Relaxed structures from a DFT study of the reaction SiH2* → Si* + H2(g) (elimination from an adsorbed fragment; the group's H leaves with one of its own H atoms) bridging the two atoms of one dimer (Ge and Ge) on otherwise clean Ge(001)-2×1

They can include metastable forms and reference structures, such as a clean host or a free molecule. Learned potentials proposed many of the starting structures, and made any amorphous part.

A slab (Ge112H32Si), relaxed in r2SCAN+rVV10 with the first 64 atoms held:
145
Lattice="16.001 0 0 0 16.001 0 0 0 25" pbc="T T F"
H 2 0.829 6
H 6 0.829 6
H 10.001 0.829 6
H 14.001 0.829 6
H 2 3.171 6
H 6 3.171 6
H 10.001 3.171 6
H 14.001 3.171 6
H 2 4.829 6
H 6 4.829 6
H 10.001 4.829 6
H 14.001 4.829 6
H 2 7.171 6
H 6 7.171 6
H 10.001 7.171 6
H 14.001 7.171 6
H 2 8.83 6
H 6 8.83 6
H 10.001 8.83 6
H 14.001 8.83 6
H 2 11.172 6
H 6 11.172 6
H 10.001 11.172 6
H 14.001 11.172 6
H 2 12.83 6
H 6 12.83 6
H 10.001 12.83 6
H 14.001 12.83 6
H 2 15.172 6
H 6 15.172 6
H 10.001 15.172 6
H 14.001 15.172 6
Ge 2 2 7
Ge 6 2 7
Ge 10.001 2 7
Ge 14.001 2 7
Ge 2 6 7
Ge 6 6 7
Ge 10.001 6 7
Ge 14.001 6 7
Ge 2 10.001 7
Ge 6 10.001 7
Ge 10.001 10.001 7
Ge 14.001 10.001 7
Ge 2 14.001 7
Ge 6 14.001 7
Ge 10.001 14.001 7
Ge 14.001 14.001 7
Ge 0 2 8.414
Ge 4 2 8.414
Ge 8.001 2 8.414
Ge 12.001 2 8.414
Ge 0 6 8.414
Ge 4 6 8.414
Ge 8.001 6 8.414
Ge 12.001 6 8.414
Ge 0 10.001 8.414
Ge 4 10.001 8.414
Ge 8.001 10.001 8.414
Ge 12.001 10.001 8.414
Ge 0 14.001 8.414
Ge 4 14.001 8.414
Ge 8.001 14.001 8.414
Ge 12.001 14.001 8.414
Ge 4.02 -0.001 9.829
Ge 7.946 -0.001 9.831
Ge 15.943 0.002 9.819
Ge 4.062 4.001 9.823
Ge 7.985 3.999 9.817
Ge 12.065 4 9.821
Ge 15.986 4.002 9.826
Ge 4.008 7.997 9.823
Ge 7.948 7.999 9.825
Ge 12.02 8.001 9.824
Ge 15.934 8 9.826
Ge 4.051 12.005 9.813
Ge 7.988 12.004 9.824
Ge 12.056 11.999 9.828
Ge 15.986 12.003 9.82
Ge 12.011 15.999 9.832
Ge 1.971 0.002 11.143
Ge 2.032 4.002 11.144
Ge 10.026 4.01 11.129
Ge 1.964 7.999 11.146
Ge 9.98 8.001 11.15
Ge 2.027 12.004 11.142
Ge 10.024 11.994 11.159
Ge 9.97 15.992 11.171
Ge 5.98 0.001 11.338
Ge 13.979 0.008 11.321
Ge 6.033 3.997 11.326
Ge 14.029 4.007 11.333
Ge 5.972 7.995 11.317
Ge 13.969 8.006 11.34
Ge 6.017 12.025 11.303
Ge 14.031 12.012 11.322
Ge 2.005 2.002 12.532
Ge 10.018 2.016 12.532
Ge 1.999 6 12.538
Ge 10.042 6.002 12.524
Ge 1.989 10.004 12.529
Ge 10.019 9.989 12.539
Ge 2.007 14.003 12.534
Ge 10.019 13.983 12.574
Ge 5.948 10.02 12.73
Ge 6.008 2.004 12.797
Ge 14.007 2.003 12.786
Ge 5.996 5.999 12.787
Ge 13.989 6 12.805
Ge 13.999 10.021 12.787
Ge 6.011 13.999 12.8
Ge 14.009 14.015 12.776
Ge 8.026 9.948 14.041
Ge 0.091 1.872 14.126
Ge 8.103 1.858 14.127
Ge 3.916 2.13 14.129
Ge 11.926 2.122 14.131
Ge 3.914 5.867 14.135
Ge 11.881 5.853 14.138
Ge 8.12 6.017 14.092
Ge 0.083 6.129 14.131
Ge 0.08 9.876 14.126
Ge 3.9 10.135 14.12
Ge 11.899 10.085 14.112
Ge 3.92 13.87 14.128
Ge 0.089 14.134 14.12
Ge 11.957 13.853 14.154
Ge 8.095 14.104 14.161
Ge 0.983 4.001 14.92
Ge 3.015 8 14.911
Ge 0.983 12.006 14.912
Ge 3.017 15.999 14.911
Ge 11.038 15.981 14.889
Ge 9.057 3.941 14.961
Ge 9.016 11.981 14.956
Ge 11.486 7.971 15.337
Ge 8.523 8.028 15.488
Ge 0.627 0 15.737
Ge 3.377 3.996 15.747
Ge 0.623 8.005 15.738
Ge 3.377 12.002 15.742
Ge 8.659 15.994 15.733
Ge 11.443 3.984 15.777
Ge 11.409 11.944 15.775
Si 10.137 9.179 16.775
